Relaxed structures from a DFT study of SiH3Cl adsorbed on bare Ge(100), with buckled dimers (p(2×2))

They can include metastable forms and reference structures, such as a clean host or a free molecule. Learned potentials proposed many of the starting structures, and made any amorphous part.

A slab (ClGe56H19Si), relaxed in r2SCAN+rVV10 with the first 32 atoms held:
77
Lattice="11.3135 0 0 0 11.3135 0 0 0 27" pbc="T T F"
H 3.683 0.842 5.007
H 9.322 0.855 5
H 4.815 1.974 5.007
H 10.459 1.992 5
H 0.855 3.665 5
H 6.498 3.683 5.007
H 1.992 4.802 5
H 7.63 4.815 5.007
H 3.665 6.511 5
H 9.34 6.498 5.007
H 4.802 7.649 5
H 10.472 7.63 5.007
H 0.842 9.34 5.007
H 6.511 9.322 5
H 1.974 10.472 5.007
H 7.649 10.459 5
Ge 2.828 0 5.938
Ge 8.485 0 5.938
Ge 0 2.828 5.938
Ge 5.657 2.828 5.938
Ge 2.828 5.657 5.938
Ge 8.485 5.657 5.938
Ge 0 8.485 5.938
Ge 5.657 8.485 5.938
Ge 1.414 1.414 7.353
Ge 7.071 1.414 7.353
Ge 4.243 4.243 7.353
Ge 9.899 4.243 7.353
Ge 1.414 7.071 7.353
Ge 7.071 7.071 7.353
Ge 4.243 9.899 7.353
Ge 9.899 9.899 7.353
Ge 11.309 0.013 8.758
Ge 8.525 2.787 8.759
Ge 2.781 2.876 8.756
Ge 0.002 5.655 8.769
Ge 5.644 5.661 8.758
Ge 2.87 8.445 8.759
Ge 8.447 8.523 8.762
Ge 5.674 11.296 8.758
Ge 4.224 1.433 10.06
Ge 7.101 4.236 10.084
Ge 9.874 7.098 10.105
Ge 1.422 9.87 10.083
Ge 9.925 1.398 10.252
Ge 1.393 4.263 10.265
Ge 4.26 7.046 10.252
Ge 7.058 9.913 10.264
Ge 2.836 0.004 11.443
Ge 5.653 2.821 11.444
Ge 8.502 5.628 11.487
Ge 0.03 8.47 11.488
Ge 11.277 2.861 11.72
Ge 2.796 5.693 11.719
Ge 5.676 8.45 11.709
Ge 8.521 11.294 11.709
Ge 1.463 1.367 13.003
Ge 7.162 1.585 13.02
Ge 4.286 4.193 13.003
Ge 4.073 9.811 13.019
Ge 9.771 4.278 13.081
Ge 7.263 7.115 13.075
Ge 1.381 7.201 13.081
Ge 9.852 9.706 13.076
Ge 5.115 0.544 13.789
Ge 6.437 4.971 13.862
Ge 0.684 10.531 13.862
Ge 3.373 2.283 14.248
Ge 10.722 6.25 14.222
Ge 8.095 3.251 14.671
Ge 8.926 8.042 14.733
Ge 2.408 8.876 14.67
Cl 0.098 5.565 16.212
Si 3.15 2.517 16.603
H 2.056 3.453 16.942
H 4.447 3.017 17.127
H 2.876 1.169 17.163

A slab (ClGe56H19Si), relaxed in r2SCAN+rVV10 with the first 32 atoms held:
77
Lattice="11.3135 0 0 0 11.3135 0 0 0 27" pbc="T T F"
H 3.683 0.842 5.007
H 9.322 0.855 5
H 4.815 1.974 5.007
H 10.459 1.992 5
H 0.855 3.665 5
H 6.498 3.683 5.007
H 1.992 4.802 5
H 7.63 4.815 5.007
H 3.665 6.511 5
H 9.34 6.498 5.007
H 4.802 7.649 5
H 10.472 7.63 5.007
H 0.842 9.34 5.007
H 6.511 9.322 5
H 1.974 10.472 5.007
H 7.649 10.459 5
Ge 2.828 0 5.938
Ge 8.485 0 5.938
Ge 0 2.828 5.938
Ge 5.657 2.828 5.938
Ge 2.828 5.657 5.938
Ge 8.485 5.657 5.938
Ge 0 8.485 5.938
Ge 5.657 8.485 5.938
Ge 1.414 1.414 7.353
Ge 7.071 1.414 7.353
Ge 4.243 4.243 7.353
Ge 9.899 4.243 7.353
Ge 1.414 7.071 7.353
Ge 7.071 7.071 7.353
Ge 4.243 9.899 7.353
Ge 9.899 9.899 7.353
Ge 11.305 0.008 8.76
Ge 8.53 2.783 8.761
Ge 2.783 2.875 8.758
Ge 0.007 5.65 8.76
Ge 5.647 5.664 8.759
Ge 2.873 8.44 8.761
Ge 8.44 8.531 8.759
Ge 5.665 11.304 8.76
Ge 4.216 1.435 10.076
Ge 7.088 4.218 10.078
Ge 9.871 7.092 10.079
Ge 1.432 9.874 10.081
Ge 9.922 1.39 10.264
Ge 1.394 4.266 10.261
Ge 4.268 7.049 10.264
Ge 7.05 9.922 10.263
Ge 5.657 2.819 11.466
Ge 8.483 5.648 11.46
Ge 0.001 8.478 11.465
Ge 2.827 11.312 11.463
Ge 0.002 2.83 11.717
Ge 2.834 5.655 11.721
Ge 5.667 8.479 11.722
Ge 8.492 11.306 11.724
Ge 9.747 4.226 13.031
Ge 1.449 7.232 13.041
Ge 4.101 9.875 13.05
Ge 1.566 1.447 13.055
Ge 7.117 1.569 13.061
Ge 4.221 4.088 13.056
Ge 7.24 7.102 13.064
Ge 9.868 9.732 13.064
Ge 4.978 0.697 13.846
Ge 6.365 4.96 13.832
Ge 0.692 10.621 13.826
Ge 10.661 6.323 13.915
Ge 2.385 8.942 14.646
Ge 3.275 2.382 14.658
Ge 8.062 3.282 14.658
Ge 8.931 8.042 14.703
H 2.862 5.69 15.521
Cl 0.14 5.245 16.419
Si 2.155 5.629 16.817
H 2.211 6.912 17.542
H 2.623 4.505 17.651

A slab (ClGe56H19Si), relaxed in r2SCAN+rVV10 with the first 32 atoms held:
77
Lattice="11.3135 0 0 0 11.3135 0 0 0 27" pbc="T T F"
H 3.683 0.842 5.007
H 9.322 0.855 5
H 4.815 1.974 5.007
H 10.459 1.992 5
H 0.855 3.665 5
H 6.498 3.683 5.007
H 1.992 4.802 5
H 7.63 4.815 5.007
H 3.665 6.511 5
H 9.34 6.498 5.007
H 4.802 7.649 5
H 10.472 7.63 5.007
H 0.842 9.34 5.007
H 6.511 9.322 5
H 1.974 10.472 5.007
H 7.649 10.459 5
Ge 2.828 0 5.938
Ge 8.485 0 5.938
Ge 0 2.828 5.938
Ge 5.657 2.828 5.938
Ge 2.828 5.657 5.938
Ge 8.485 5.657 5.938
Ge 0 8.485 5.938
Ge 5.657 8.485 5.938
Ge 1.414 1.414 7.353
Ge 7.071 1.414 7.353
Ge 4.243 4.243 7.353
Ge 9.899 4.243 7.353
Ge 1.414 7.071 7.353
Ge 7.071 7.071 7.353
Ge 4.243 9.899 7.353
Ge 9.899 9.899 7.353
Ge 11.301 0.008 8.757
Ge 8.526 2.788 8.758
Ge 2.792 2.865 8.759
Ge 0.004 5.652 8.765
Ge 5.649 5.669 8.757
Ge 2.869 8.444 8.758
Ge 8.44 8.53 8.764
Ge 5.671 11.299 8.761
Ge 4.228 1.429 10.082
Ge 7.09 4.227 10.076
Ge 9.873 7.097 10.095
Ge 1.43 9.88 10.076
Ge 9.911 1.387 10.255
Ge 1.398 4.259 10.254
Ge 4.269 7.059 10.255
Ge 7.052 9.918 10.276
Ge 5.695 2.804 11.447
Ge 2.853 11.275 11.447
Ge 8.485 5.648 11.479
Ge 0.009 8.486 11.479
Ge 8.485 0.009 11.734
Ge 11.299 2.835 11.701
Ge 2.822 5.671 11.701
Ge 5.648 8.485 11.734
Ge 1.5 1.363 12.989
Ge 4.294 4.157 12.99
Ge 7.086 1.575 13.051
Ge 9.75 4.203 13.073
Ge 7.228 7.109 13.072
Ge 1.453 7.22 13.073
Ge 9.861 9.742 13.072
Ge 4.081 9.883 13.051
Ge 10.623 6.346 13.846
Ge 6.423 4.954 13.875
Ge 0.702 10.546 13.875
Ge 5.164 0.492 14.146
Ge 3.393 2.263 14.268
Ge 8.071 3.222 14.693
Ge 8.931 8.039 14.683
Ge 2.434 8.899 14.693
Cl 5.622 0.033 16.25
H 1.742 3.92 16.406
Si 2.788 2.867 16.482
H 2.245 1.684 17.193
H 3.973 3.401 17.197

A slab (ClGe56H19Si), relaxed in r2SCAN+rVV10 with the first 32 atoms held:
77
Lattice="11.3135 0 0 0 11.3135 0 0 0 27" pbc="T T F"
H 3.683 0.842 5.007
H 9.322 0.855 5
H 4.815 1.974 5.007
H 10.459 1.992 5
H 0.855 3.665 5
H 6.498 3.683 5.007
H 1.992 4.802 5
H 7.63 4.815 5.007
H 3.665 6.511 5
H 9.34 6.498 5.007
H 4.802 7.649 5
H 10.472 7.63 5.007
H 0.842 9.34 5.007
H 6.511 9.322 5
H 1.974 10.472 5.007
H 7.649 10.459 5
Ge 2.828 0 5.938
Ge 8.485 0 5.938
Ge 0 2.828 5.938
Ge 5.657 2.828 5.938
Ge 2.828 5.657 5.938
Ge 8.485 5.657 5.938
Ge 0 8.485 5.938
Ge 5.657 8.485 5.938
Ge 1.414 1.414 7.353
Ge 7.071 1.414 7.353
Ge 4.243 4.243 7.353
Ge 9.899 4.243 7.353
Ge 1.414 7.071 7.353
Ge 7.071 7.071 7.353
Ge 4.243 9.899 7.353
Ge 9.899 9.899 7.353
Ge 11.306 0.011 8.758
Ge 8.53 2.784 8.761
Ge 2.785 2.872 8.76
Ge 0.009 5.648 8.761
Ge 5.645 5.664 8.758
Ge 2.872 8.44 8.761
Ge 8.439 8.531 8.758
Ge 5.665 11.305 8.761
Ge 4.221 1.437 10.084
Ge 7.088 4.221 10.077
Ge 9.876 7.095 10.075
Ge 1.437 9.882 10.077
Ge 9.926 1.395 10.263
Ge 1.395 4.262 10.264
Ge 4.262 7.045 10.264
Ge 7.05 9.921 10.263
Ge 5.661 2.825 11.472
Ge 8.484 5.652 11.452
Ge 0.006 8.487 11.454
Ge 2.834 11.31 11.471
Ge 0.007 2.828 11.726
Ge 2.83 5.65 11.727
Ge 5.663 8.473 11.716
Ge 8.498 11.308 11.716
Ge 9.736 4.226 13.028
Ge 1.432 7.234 13.031
Ge 1.572 1.436 13.067
Ge 7.122 1.564 13.057
Ge 4.22 4.085 13.069
Ge 7.234 7.098 13.054
Ge 9.871 9.736 13.055
Ge 4.095 9.849 13.055
Ge 4.991 0.666 13.83
Ge 6.364 4.958 13.839
Ge 0.698 10.605 13.838
Ge 10.63 6.34 13.919
Ge 3.308 2.348 14.661
Ge 8.064 3.276 14.661
Ge 8.904 8.065 14.693
Ge 2.382 8.909 14.661
H 0.431 3.481 15.467
H 2.174 5.247 15.512
H 11.144 5.805 15.777
Si 0.902 4.744 16.063
Cl 1.004 4.595 18.093
